Relaxed structures from a DFT study of these cases:
- tetrakis(dimethylamido)molybdenum adsorbed on a full inhibitor layer of bis(dimethylamino)dimethylsilane (bound by SiMe2(NMe2)2 → SiC4H12N* + C2H6N*; 1.3 per nm²) on bare W(110)
- the reaction Mo(NMe2)4 → C8H23MoN4* + H* (by C-H scission; Mo(NMe2)4 = tetrakis(dimethylamido)molybdenum) at a full inhibitor layer of bis(dimethylamino)dimethylsilane (bound by SiMe2(NMe2)2 → SiC4H12N* + C2H6N*; 1.3 per nm²) on bare W(110)
- the reaction Mo(NMe2)4 → Mo(NMe2)3* + NMe2* (Mo(NMe2)4 = tetrakis(dimethylamido)molybdenum) at a full inhibitor layer of bis(dimethylamino)dimethylsilane (bound by SiMe2(NMe2)2 → SiC4H12N* + C2H6N*; 1.3 per nm²) on bare W(110)
- the reaction [C4H12NSi]* + Mo(NMe2)4 → NMe2* + [C4H12NSi]Mo(NMe2)3* (Mo(NMe2)4 = tetrakis(dimethylamido)molybdenum) at a full inhibitor layer of bis(dimethylamino)dimethylsilane (bound by SiMe2(NMe2)2 → SiC4H12N* + C2H6N*; 1.3 per nm²) on bare W(110)
- tetrakis(dimethylamido)molybdenum adsorbed on a full inhibitor layer of bis(dimethylamino)dimethylsilane (bound by SiMe2(NMe2)2 → SiC4H12N* + C2H6N*; 1.3 per nm²), less one molecule per cell, on bare W(110)
- the reaction Mo(NMe2)4 → Mo(NMe2)3* + NMe2* (Mo(NMe2)4 = tetrakis(dimethylamido)molybdenum) at a full inhibitor layer of bis(dimethylamino)dimethylsilane (bound by SiMe2(NMe2)2 → SiC4H12N* + C2H6N*; 1.3 per nm²), less one molecule per cell, on bare W(110)

They can include metastable forms and reference structures, such as a clean host or a free molecule. Learned potentials proposed many of the starting structures, and made any amorphous part.

A slab (C20H60MoN8Si2W84), relaxed in r2SCAN+rVV10 with the first 42 atoms held:
175
Lattice="12.9382 0 0 -5.9863 11.47 0 0 0 30" pbc="T T F"
W 3.862 0.273 6
W 11.586 0.819 6
W 6.373 1.365 6
W 1.159 1.912 6
W 8.883 2.458 6
W 3.669 3.004 6
W -1.545 3.55 6
W 6.179 4.096 6
W 0.965 4.643 6
W 8.69 5.189 6
W 3.476 5.735 6
W -1.738 6.281 6
W 5.986 6.827 6
W 0.772 7.374 6
W 8.497 7.92 6
W 3.283 8.466 6
W -1.931 9.012 6
W 5.793 9.558 6
W 0.579 10.104 6
W -4.635 10.651 6
W 3.09 11.197 6
W 0 0 8.235
W 7.724 0.546 8.235
W 2.51 1.092 8.235
W 10.235 1.639 8.235
W 5.021 2.185 8.235
W -0.193 2.731 8.235
W 7.531 3.277 8.235
W 2.317 3.823 8.235
W 10.042 4.37 8.235
W 4.828 4.916 8.235
W -0.386 5.462 8.235
W 7.338 6.008 8.235
W 2.124 6.554 8.235
W -3.09 7.101 8.235
W 4.635 7.647 8.235
W -0.579 8.193 8.235
W 7.145 8.739 8.235
W 1.931 9.285 8.235
W -3.283 9.832 8.235
W 4.441 10.378 8.235
W -0.772 10.924 8.235
W 3.869 0.269 10.445
W -1.543 3.551 10.449
W 11.574 0.797 10.472
W 6.38 1.38 10.495
W 1.151 1.932 10.463
W 8.875 2.445 10.479
W 3.668 2.993 10.48
W 6.184 4.101 10.491
W 0.973 4.643 10.476
W 8.688 5.199 10.488
W 3.471 5.717 10.479
W -1.729 6.297 10.474
W 5.989 6.835 10.465
W 0.788 7.382 10.46
W 8.484 7.908 10.48
W 3.3 8.478 10.468
W -1.933 9.003 10.471
W 5.79 9.556 10.471
W 0.573 10.107 10.47
W -4.64 10.649 10.465
W 3.075 11.19 10.49
W 2.505 1.094 12.635
W 10.231 1.638 12.592
W -0.2 2.698 12.596
W 10.098 4.384 12.58
W 4.791 4.918 12.591
W -0.356 5.455 12.584
W 2.112 6.578 12.612
W 4.646 7.636 12.597
W 7.16 8.712 12.631
W -3.313 9.862 12.596
W -0.796 10.933 12.576
W 6.953 11.462 12.61
W 7.72 0.582 12.729
W 5.004 2.205 12.686
W 7.492 3.307 12.71
W 7.422 6.014 12.718
W -3.041 7.1 12.734
W -0.598 8.221 12.714
W 1.909 9.276 12.654
W 2.293 3.833 12.809
W 4.457 10.38 12.786
N 7.633 4.651 14.468
N -1.812 7.72 14.486
H 9.787 4.376 14.691
H 7.587 1.361 14.824
Si 2.971 1.98 14.938
H -1.049 5.783 14.855
H -3.015 9.454 14.879
Si 2.529 10.329 14.881
H 5.594 4.727 14.985
H 5.536 2.394 15.068
H 0.239 2.694 15.091
N 2.148 3.636 15.1
N 4.372 10.48 15.054
H 10.45 1.121 15.245
C 8.87 4.658 15.251
H 4.589 8.389 15.341
C -2.179 8.88 15.318
C -1.221 6.726 15.393
H 11.968 0.269 15.542
C 7.797 0.508 15.513
H 0.238 4.428 15.486
C 6.569 4.815 15.467
H 6.073 9.335 15.511
H -1.335 9.567 15.453
C 0.779 3.492 15.62
H 3.81 4.853 15.565
C 10.884 0.221 15.693
C 4.69 2.115 15.717
H 9.059 5.645 15.688
C 5 9.328 15.722
H 2.242 5.63 15.757
H -0.271 7.078 15.812
C 2.789 4.691 15.897
H 6.635 5.804 15.94
H 6.843 0.27 15.985
H 1.075 0.702 16.042
H 4.914 1.12 16.106
H 8.813 3.908 16.055
H 6.637 4.044 16.247
H -1.904 6.488 16.222
H 2.401 8.169 16.188
C 2.127 0.889 16.252
H 8.465 0.938 16.265
H -2.527 8.554 16.309
H 0.926 9.123 16.303
C 2.017 9.182 16.309
H -3.349 11.392 16.25
H 8.295 7.913 16.404
H 4.695 2.821 16.554
H 0.793 3.232 16.688
H 10.671 0.215 16.773
H 4.836 9.377 16.808
H 2.785 4.43 16.965
H 7.89 9.479 17.129
H 2.224 1.321 17.257
C 7.892 8.401 17.304
H 2.334 9.58 17.281
H 6.85 8.065 17.408
H -0.771 10.351 17.379
H 9.385 6.206 17.834
H -1.932 11.442 18.161
C -1.124 10.735 18.346
N 8.64 8.079 18.506
H -0.193 8.227 18.514
H 0.012 0.442 18.699
H 7.829 6.136 18.668
C 8.806 6.641 18.659
H -0.283 11.28 18.8
H 6.714 10.214 19.141
N -1.576 9.672 19.227
C -0.533 8.686 19.454
C -5.795 11.158 19.479
H 2.084 1.592 19.575
H 9.318 6.414 19.596
Mo -3.423 9.324 19.707
N -4.371 11.008 19.72
H 0.346 9.146 19.927
H -0.899 7.896 20.114
C 2.193 0.751 20.275
H 12.594 0.012 20.384
H 3.258 0.609 20.47
H 1.703 1.043 21.215
H 7.627 7.555 21.174
N -3.487 8.543 21.481
C 8.297 7.824 21.992
H -1.745 9.502 22.143
H 8.606 6.898 22.498
C -2.598 8.958 22.553
H 7.731 8.422 22.72
H -2.215 8.085 23.099
H -3.105 9.604 23.285

A slab (C20H60MoN8Si2W84), relaxed in r2SCAN+rVV10 with the first 42 atoms held:
175
Lattice="12.9382 0 0 -5.9863 11.47 0 0 0 30" pbc="T T F"
W 3.862 0.273 6
W 11.586 0.819 6
W 6.373 1.365 6
W 1.159 1.912 6
W 8.883 2.458 6
W 3.669 3.004 6
W -1.545 3.55 6
W 6.179 4.096 6
W 0.965 4.643 6
W 8.69 5.189 6
W 3.476 5.735 6
W -1.738 6.281 6
W 5.986 6.827 6
W 0.772 7.374 6
W 8.497 7.92 6
W 3.283 8.466 6
W -1.931 9.012 6
W 5.793 9.558 6
W 0.579 10.104 6
W -4.635 10.651 6
W 3.09 11.197 6
W 0 0 8.235
W 7.724 0.546 8.235
W 2.51 1.092 8.235
W 10.235 1.639 8.235
W 5.021 2.185 8.235
W -0.193 2.731 8.235
W 7.531 3.277 8.235
W 2.317 3.823 8.235
W 10.042 4.37 8.235
W 4.828 4.916 8.235
W -0.386 5.462 8.235
W 7.338 6.008 8.235
W 2.124 6.554 8.235
W -3.09 7.101 8.235
W 4.635 7.647 8.235
W -0.579 8.193 8.235
W 7.145 8.739 8.235
W 1.931 9.285 8.235
W -3.283 9.832 8.235
W 4.441 10.378 8.235
W -0.772 10.924 8.235
W 3.869 0.269 10.445
W -1.544 3.551 10.449
W 11.574 0.797 10.473
W 6.38 1.38 10.495
W 1.151 1.932 10.462
W 8.875 2.445 10.48
W 3.668 2.993 10.48
W 6.184 4.1 10.491
W 0.973 4.643 10.476
W 8.688 5.199 10.488
W 3.471 5.717 10.479
W -1.729 6.297 10.474
W 5.989 6.835 10.464
W 0.788 7.382 10.46
W 8.484 7.908 10.48
W 3.299 8.478 10.468
W -1.933 9.002 10.471
W 5.79 9.556 10.471
W 0.573 10.107 10.47
W -4.64 10.649 10.465
W 3.075 11.191 10.49
W 2.505 1.093 12.633
W 10.232 1.638 12.593
W -0.201 2.697 12.596
W 10.098 4.383 12.581
W 4.79 4.918 12.591
W -0.356 5.454 12.584
W 2.112 6.579 12.612
W 4.646 7.635 12.597
W 7.161 8.711 12.63
W -3.312 9.861 12.595
W -0.795 10.932 12.576
W 6.953 11.462 12.611
W 7.721 0.581 12.732
W 5.004 2.205 12.687
W 7.492 3.308 12.711
W 7.422 6.015 12.718
W -3.04 7.099 12.735
W -0.598 8.22 12.713
W 1.907 9.276 12.654
W 2.292 3.833 12.809
W 4.459 10.379 12.785
N 7.629 4.656 14.47
N -1.808 7.714 14.486
H 9.783 4.398 14.697
H 7.594 1.368 14.818
Si 2.978 1.979 14.935
H -1.042 5.777 14.85
H -2.997 9.457 14.879
Si 2.528 10.331 14.879
H 5.588 4.736 14.98
H 5.543 2.407 15.059
H 0.242 2.682 15.09
N 2.149 3.631 15.101
N 4.371 10.458 15.054
H 10.49 1.094 15.265
C 8.862 4.665 15.258
H 4.55 8.361 15.322
C -2.173 8.871 15.322
C -1.214 6.719 15.39
C 7.813 0.518 15.509
H 0.237 4.415 15.493
C 6.563 4.829 15.464
H 6.053 9.278 15.498
H -1.323 9.549 15.467
H 11.989 0.212 15.559
C 0.78 3.481 15.622
H 3.807 4.851 15.57
C 10.904 0.183 15.706
C 4.699 2.119 15.708
H 9.042 5.65 15.704
C 4.98 9.289 15.71
H 2.237 5.624 15.761
H -0.264 7.072 15.808
C 2.787 4.686 15.899
H 6.626 5.823 15.927
H 6.866 0.288 15.999
H 1.088 0.693 16.036
H 4.93 1.123 16.09
H 8.808 3.908 16.056
C 2.139 0.882 16.248
H 8.495 0.952 16.245
H -1.895 6.478 16.22
H 2.373 8.171 16.185
H -3.335 11.387 16.245
H 6.628 4.066 16.252
H -2.532 8.543 16.308
H 0.91 9.144 16.302
C 2.002 9.189 16.306
H 8.28 7.956 16.405
H 4.703 2.82 16.549
H 0.797 3.217 16.689
H 10.688 0.171 16.786
H 4.817 9.331 16.796
H 2.782 4.424 16.968
H 7.854 9.513 17.139
H 2.234 1.313 17.253
C 7.878 8.434 17.311
H 2.325 9.583 17.279
H 6.844 8.078 17.426
H -0.772 10.373 17.372
H 9.421 6.268 17.821
H 4.077 0.012 18.161
C -1.11 10.764 18.341
N 8.648 8.126 18.503
H -0.198 8.248 18.521
H 0.014 0.495 18.723
H 7.876 6.167 18.672
C 8.843 6.692 18.653
H -0.257 11.298 18.785
N -1.566 9.71 19.231
H 6.723 10.27 19.178
H 2.109 1.645 19.547
C -0.529 8.717 19.459
C -5.779 11.215 19.504
H 9.369 6.473 19.584
Mo -3.418 9.372 19.703
N -4.35 11.063 19.719
H 0.357 9.175 19.923
H -0.895 7.936 20.129
C 2.226 0.81 20.253
H 12.628 0.074 20.417
H 3.292 0.666 20.433
H 7.592 7.63 21.134
H 1.75 1.112 21.197
N -3.512 8.587 21.475
C 8.25 7.889 21.965
H -1.77 9.524 22.165
H 8.532 6.959 22.48
C -2.637 8.992 22.56
H 7.68 8.498 22.681
H -2.276 8.115 23.116
H -3.149 9.646 23.281

A slab (C20H60MoN8Si2W84), relaxed in r2SCAN+rVV10 with the first 42 atoms held:
175
Lattice="12.9382 0 0 -5.9863 11.47 0 0 0 30" pbc="T T F"
W 3.862 0.273 6
W 11.586 0.819 6
W 6.373 1.365 6
W 1.159 1.912 6
W 8.883 2.458 6
W 3.669 3.004 6
W -1.545 3.55 6
W 6.179 4.096 6
W 0.965 4.643 6
W 8.69 5.189 6
W 3.476 5.735 6
W -1.738 6.281 6
W 5.986 6.827 6
W 0.772 7.374 6
W 8.497 7.92 6
W 3.283 8.466 6
W -1.931 9.012 6
W 5.793 9.558 6
W 0.579 10.104 6
W -4.635 10.651 6
W 3.09 11.197 6
W 0 0 8.235
W 7.724 0.546 8.235
W 2.51 1.092 8.235
W 10.235 1.639 8.235
W 5.021 2.185 8.235
W -0.193 2.731 8.235
W 7.531 3.277 8.235
W 2.317 3.823 8.235
W 10.042 4.37 8.235
W 4.828 4.916 8.235
W -0.386 5.462 8.235
W 7.338 6.008 8.235
W 2.124 6.554 8.235
W -3.09 7.101 8.235
W 4.635 7.647 8.235
W -0.579 8.193 8.235
W 7.145 8.739 8.235
W 1.931 9.285 8.235
W -3.283 9.832 8.235
W 4.441 10.378 8.235
W -0.772 10.924 8.235
W -1.537 3.545 10.45
W -1.736 6.272 10.434
W 5.991 6.836 10.447
W 3.842 0.252 10.511
W 11.579 0.799 10.48
W 6.378 1.371 10.485
W 1.167 1.919 10.479
W 8.881 2.439 10.47
W 3.658 2.978 10.476
W 6.187 4.103 10.472
W 0.98 4.649 10.477
W 8.689 5.187 10.479
W 3.47 5.73 10.462
W 0.778 7.394 10.458
W 8.5 7.926 10.486
W 3.286 8.474 10.475
W -1.942 9.001 10.476
W 5.794 9.56 10.47
W 0.57 10.127 10.471
W -4.626 10.667 10.502
W 3.08 11.189 10.487
W 4.833 4.93 12.542
W 0.022 0.004 12.612
W 10.261 1.64 12.584
W 5.016 2.205 12.602
W -0.188 2.728 12.611
W 10.08 4.376 12.596
W -0.423 5.47 12.571
W 4.629 7.628 12.591
W -0.557 8.202 12.578
W 7.117 8.724 12.586
W -0.755 10.904 12.633
W 7.725 0.584 12.74
W 7.525 3.296 12.687
W 2.263 3.887 12.701
W 7.367 5.968 12.723
W 2.137 6.582 12.699
W -3.115 7.105 12.659
W 1.935 9.282 12.673
W 2.509 1.109 12.808
W 4.461 10.375 12.774
W -3.249 9.819 12.872
N 7.619 4.55 14.498
N 2.122 5.32 14.484
N -3.309 8.076 14.538
H 7.61 1.517 14.689
H 9.762 4.786 14.705
H -0.015 5.074 14.723
H 7.602 8.64 14.813
H 4.932 1.796 14.921
Si 2.53 10.444 14.864
N 2.839 1.426 15.024
H 5.59 4.323 14.98
H 4.154 5.659 14.964
H 3.882 3.23 15.137
H 7.914 6.909 15.124
H -1.267 8.101 15.093
N 4.372 10.479 15.062
Si -2.943 11.052 15.128
H 10.643 1.102 15.195
C 0.876 5.56 15.178
C 8.337 7.916 15.216
C 8.855 4.503 15.283
H 4.464 8.384 15.344
H -0.418 10.992 15.304
C 7.931 0.721 15.417
C 4.022 2.189 15.416
H 1.526 3.021 15.39
H 0.716 6.612 15.43
C 6.547 4.404 15.488
C 3.181 5.613 15.457
C -2.235 7.769 15.489
H 12.051 0.127 15.59
H 0.793 1.431 15.574
C 10.961 0.181 15.692
H 9.005 3.509 15.718
H -2.164 6.689 15.67
H 5.969 9.255 15.661
C 1.699 2.006 15.752
C 4.886 9.296 15.772
H 3.018 6.591 15.927
H 8.724 1.205 15.989
C -1.264 10.871 15.987
H 7.065 0.582 16.065
H 6.683 3.494 16.094
H 8.835 5.239 16.104
H 0.93 4.987 16.232
H 6.522 5.27 16.169
H 3.187 4.858 16.258
H 8.407 8.151 16.284
H 2.319 8.407 16.345
H 0.863 9.394 16.368
C 1.951 9.431 16.369
H -1.186 9.87 16.404
H -5.129 10.574 16.413
H 4.206 2.127 16.498
H 11.29 2.896 16.461
H -2.399 8.262 16.455
C -4.064 10.667 16.626
H 4.845 0.105 16.817
H 10.702 0.232 16.761
H 1.902 2.041 16.834
H 4.636 9.343 16.841
H -1.421 4.548 17.021
H -3.734 9.746 17.108
H 2.275 9.902 17.306
C -1.527 3.506 17.365
H -0.356 7.184 17.43
H -3.932 11.461 17.367
H -0.459 1.016 18.04
H 10.493 3.452 17.966
N -0.355 3.115 18.13
Mo 0.913 4.544 18.185
H 4.38 5.695 18.323
C -0.54 7.182 18.505
H 2.859 6.556 18.616
H 4.425 3.224 18.683
H -1.63 7.176 18.67
C -0.444 1.831 18.775
N 2.731 4.466 18.812
C 3.472 5.712 18.941
H -0.155 8.13 18.912
H 2.908 2.406 19.112
N 0.107 6.041 19.118
C 3.489 3.319 19.253
H 0.423 1.686 19.421
H 11.584 1.75 19.387
H 3.771 5.886 19.983
H 3.757 3.403 20.316
C -0.09 6.022 20.557
H -1.155 5.966 20.826
H 0.417 5.159 20.994
H 0.318 6.93 21.027

A slab (C20H60MoN8Si2W84), relaxed in r2SCAN+rVV10 with the first 42 atoms held:
175
Lattice="12.9382 0 0 -5.9863 11.47 0 0 0 30" pbc="T T F"
W 3.862 0.273 6
W 11.586 0.819 6
W 6.373 1.365 6
W 1.159 1.912 6
W 8.883 2.458 6
W 3.669 3.004 6
W -1.545 3.55 6
W 6.179 4.096 6
W 0.965 4.643 6
W 8.69 5.189 6
W 3.476 5.735 6
W -1.738 6.281 6
W 5.986 6.827 6
W 0.772 7.374 6
W 8.497 7.92 6
W 3.283 8.466 6
W -1.931 9.012 6
W 5.793 9.558 6
W 0.579 10.104 6
W -4.635 10.651 6
W 3.09 11.197 6
W 0 0 8.235
W 7.724 0.546 8.235
W 2.51 1.092 8.235
W 10.235 1.639 8.235
W 5.021 2.185 8.235
W -0.193 2.731 8.235
W 7.531 3.277 8.235
W 2.317 3.823 8.235
W 10.042 4.37 8.235
W 4.828 4.916 8.235
W -0.386 5.462 8.235
W 7.338 6.008 8.235
W 2.124 6.554 8.235
W -3.09 7.101 8.235
W 4.635 7.647 8.235
W -0.579 8.193 8.235
W 7.145 8.739 8.235
W 1.931 9.285 8.235
W -3.283 9.832 8.235
W 4.441 10.378 8.235
W -0.772 10.924 8.235
W -1.537 3.545 10.449
W -1.736 6.271 10.434
W 5.991 6.836 10.447
W 3.843 0.252 10.511
W 11.579 0.799 10.479
W 6.379 1.371 10.486
W 1.167 1.92 10.479
W 8.881 2.439 10.47
W 3.658 2.979 10.476
W 6.187 4.103 10.473
W 0.98 4.648 10.477
W 8.689 5.186 10.48
W 3.47 5.73 10.462
W 0.778 7.394 10.458
W 8.5 7.926 10.486
W 3.286 8.474 10.475
W -1.942 9.001 10.476
W 5.794 9.56 10.469
W 0.57 10.127 10.471
W -4.625 10.668 10.503
W 3.079 11.189 10.487
W 4.833 4.931 12.543
W 0.023 0.005 12.612
W 10.262 1.639 12.584
W 5.017 2.206 12.603
W -0.186 2.728 12.611
W 10.081 4.375 12.596
W -0.422 5.47 12.571
W 4.629 7.629 12.591
W -0.558 8.202 12.578
W 7.117 8.724 12.585
W -0.756 10.904 12.633
W 7.725 0.584 12.74
W 7.526 3.296 12.687
W 2.263 3.886 12.702
W 7.366 5.967 12.724
W 2.137 6.581 12.7
W -3.115 7.105 12.657
W 1.934 9.282 12.673
W 2.51 1.111 12.809
W 4.46 10.374 12.773
W -3.25 9.819 12.872
N 7.626 4.549 14.498
N 2.129 5.318 14.486
N -3.313 8.079 14.534
H 7.621 1.516 14.696
H 9.769 4.796 14.696
H -0.008 5.085 14.731
H 7.596 8.639 14.807
H 4.938 1.787 14.917
Si 2.53 10.441 14.865
N 2.845 1.424 15.025
H 5.601 4.306 14.993
H 4.163 5.648 14.959
H 3.893 3.224 15.138
H 7.912 6.908 15.12
H -1.272 8.102 15.091
N 4.372 10.475 15.06
Si -2.941 11.049 15.129
H 10.636 1.099 15.192
C 0.885 5.568 15.182
C 8.332 7.917 15.21
C 8.865 4.504 15.276
H 4.472 8.38 15.341
H -0.416 10.986 15.302
C 7.934 0.717 15.424
C 4.031 2.183 15.415
H 1.541 3.024 15.4
H 0.731 6.621 15.432
C 6.56 4.398 15.495
C 3.192 5.607 15.455
C -2.24 7.771 15.486
H 12.05 0.129 15.581
H 0.8 1.438 15.579
C 10.961 0.179 15.688
H 9.02 3.509 15.706
H -2.171 6.691 15.668
H 5.973 9.258 15.661
C 1.71 2.007 15.758
C 4.889 9.294 15.77
H 3.035 6.588 15.923
H 8.727 1.195 16.002
C -1.261 10.865 15.985
H 7.065 0.579 16.068
H 6.71 3.492 16.103
H 8.846 5.236 16.1
H 0.938 5.001 16.243
H 6.533 5.265 16.173
H 11.348 2.919 16.335
H 3.197 4.855 16.258
H 8.4 8.153 16.278
H 2.323 8.399 16.336
H 0.865 9.384 16.368
C 1.953 9.423 16.367
H -1.185 9.863 16.4
H -5.125 10.571 16.42
H 4.219 2.119 16.497
H -2.406 8.263 16.451
C -4.059 10.663 16.63
H 4.849 0.097 16.817
H 10.705 0.23 16.757
H 1.916 2.037 16.839
H 4.637 9.339 16.838
H -1.436 4.549 16.975
H -3.728 9.741 17.109
C -1.524 3.49 17.27
H 2.279 9.889 17.305
H -3.924 11.456 17.372
H -0.452 7.206 17.474
H 10.473 3.385 17.828
H -0.397 1.003 17.938
N -0.373 3.102 18.069
Mo 0.855 4.562 18.192
H 4.273 5.802 18.326
C -0.675 7.161 18.541
H 2.718 6.61 18.587
C -0.458 1.804 18.685
H 4.4 3.332 18.711
H -1.77 7.115 18.666
N 2.668 4.52 18.828
C 3.36 5.797 18.937
H -0.336 8.105 18.994
N -0.011 6.02 19.134
H 11.535 1.681 19.234
H 2.913 2.476 19.173
C 3.466 3.409 19.287
H 0.371 1.677 19.383
H 3.641 6.006 19.978
H 3.74 3.525 20.346
C -0.222 5.962 20.571
H -1.291 5.904 20.825
H 0.271 5.082 20.989
H 0.186 6.852 21.072

A slab (C20H60MoN8Si2W84, net moment 1.1 μB), relaxed in r2SCAN+rVV10 with the first 42 atoms held:
175
Lattice="12.9382 0 0 -5.9863 11.47 0 0 0 30" pbc="T T F"
W 3.862 0.273 6
W 11.586 0.819 6
W 6.373 1.365 6
W 1.159 1.912 6
W 8.883 2.458 6
W 3.669 3.004 6
W -1.545 3.55 6
W 6.179 4.096 6
W 0.965 4.643 6
W 8.69 5.189 6
W 3.476 5.735 6
W -1.738 6.281 6
W 5.986 6.827 6
W 0.772 7.374 6
W 8.497 7.92 6
W 3.283 8.466 6
W -1.931 9.012 6
W 5.793 9.558 6
W 0.579 10.104 6
W -4.635 10.651 6
W 3.09 11.197 6
W 0 0 8.235
W 7.724 0.546 8.235
W 2.51 1.092 8.235
W 10.235 1.639 8.235
W 5.021 2.185 8.235
W -0.193 2.731 8.235
W 7.531 3.277 8.235
W 2.317 3.823 8.235
W 10.042 4.37 8.235
W 4.828 4.916 8.235
W -0.386 5.462 8.235
W 7.338 6.008 8.235
W 2.124 6.554 8.235
W -3.09 7.101 8.235
W 4.635 7.647 8.235
W -0.579 8.193 8.235
W 7.145 8.739 8.235
W 1.931 9.285 8.235
W -3.283 9.832 8.235
W 4.441 10.378 8.235
W -0.772 10.924 8.235
W -1.538 3.545 10.449
W -1.736 6.273 10.434
W 5.99 6.834 10.448
W 3.842 0.252 10.511
W 11.579 0.798 10.479
W 6.379 1.37 10.486
W 1.166 1.918 10.478
W 8.881 2.439 10.469
W 3.658 2.978 10.476
W 6.187 4.102 10.472
W 0.982 4.649 10.479
W 8.689 5.187 10.48
W 3.472 5.729 10.464
W 0.78 7.391 10.459
W 8.5 7.925 10.487
W 3.287 8.475 10.474
W -1.942 9.002 10.476
W 5.795 9.559 10.47
W 0.57 10.126 10.472
W -4.626 10.667 10.502
W 3.08 11.189 10.487
W 4.831 4.929 12.548
W 0.021 0 12.613
W 10.261 1.64 12.585
W 5.015 2.208 12.603
W -0.192 2.718 12.606
W 10.078 4.373 12.592
W -0.421 5.474 12.568
W 4.627 7.623 12.594
W -0.557 8.2 12.576
W 7.118 8.723 12.587
W -0.756 10.905 12.633
W 7.725 0.584 12.739
W 7.523 3.296 12.688
W 2.258 3.883 12.699
W 7.369 5.969 12.72
W 2.143 6.581 12.703
W -3.114 7.107 12.661
W 1.932 9.276 12.67
W 2.509 1.112 12.806
W 4.459 10.372 12.774
W -3.249 9.817 12.872
N 7.616 4.555 14.496
N 2.025 5.337 14.475
N -3.293 8.068 14.546
H -0.118 5.011 14.631
H 7.622 1.518 14.694
H 9.759 4.783 14.702
H 7.623 8.637 14.834
H 4.932 1.8 14.923
Si 2.528 10.441 14.865
N 2.84 1.427 15.022
H 5.578 4.378 14.977
H 4.038 5.647 15.043
H 3.882 3.233 15.139
H 7.927 6.904 15.13
H -1.247 8.095 15.09
N 4.37 10.471 15.06
Si -2.939 11.053 15.126
H 10.652 1.094 15.202
C 0.75 5.444 15.186
C 8.355 7.908 15.23
C 8.852 4.5 15.282
H 4.443 8.374 15.345
H -0.413 11.001 15.295
C 7.938 0.72 15.421
C 4.021 2.192 15.417
H 1.521 3.015 15.392
C 6.539 4.43 15.485
C 3.05 5.579 15.501
H 0.544 6.477 15.486
C -2.212 7.76 15.491
H 12.056 0.109 15.589
H 0.797 1.42 15.572
H 5.961 9.232 15.646
C 10.967 0.169 15.693
H 9.001 3.505 15.713
H -2.139 6.68 15.668
C 1.699 2 15.754
C 4.879 9.283 15.767
H 8.736 1.196 15.993
H 2.864 6.531 16.016
C -1.258 10.875 15.979
H 7.073 0.585 16.071
H 6.651 3.513 16.085
H 0.766 4.837 16.12
H 8.837 5.234 16.104
H 6.535 5.292 16.17
H 3.03 4.79 16.267
H 8.433 8.133 16.3
H 2.308 8.396 16.327
H 0.857 9.388 16.362
C 1.945 9.421 16.362
H -1.177 9.873 16.391
H -5.122 10.559 16.406
H 4.203 2.129 16.499
H -1.349 2.887 16.46
H -2.371 8.251 16.459
C -4.059 10.662 16.622
H 4.85 0.106 16.811
H 10.711 0.217 16.763
H 1.903 2.037 16.833
H 4.639 9.335 16.837
H -3.721 9.744 17.104
H -1.269 4.486 17.187
H 2.274 9.884 17.301
C -1.395 3.416 17.422
H -3.935 11.458 17.364
H -0.548 6.976 17.848
H 10.541 3.291 17.855
H -0.44 0.892 18.133
N -0.358 2.98 18.349
H 4.246 5.541 18.446
Mo 0.806 4.463 18.676
H 4.36 3.066 18.82
C -0.56 1.666 18.903
H 2.752 6.384 18.879
C -0.715 7.041 18.926
N 2.676 4.291 19.111
H -1.8 7.051 19.113
C 3.406 5.551 19.154
H 11.371 1.561 19.332
H -0.313 8.008 19.263
H 2.901 2.239 19.413
C 3.486 3.157 19.482
N -0.063 5.937 19.601
H 0.177 1.488 19.686
H 3.804 5.743 20.16
H 3.859 3.256 20.511
C -0.265 5.964 21.037
H -1.333 5.931 21.295
H 0.225 5.107 21.503
H 0.154 6.881 21.475
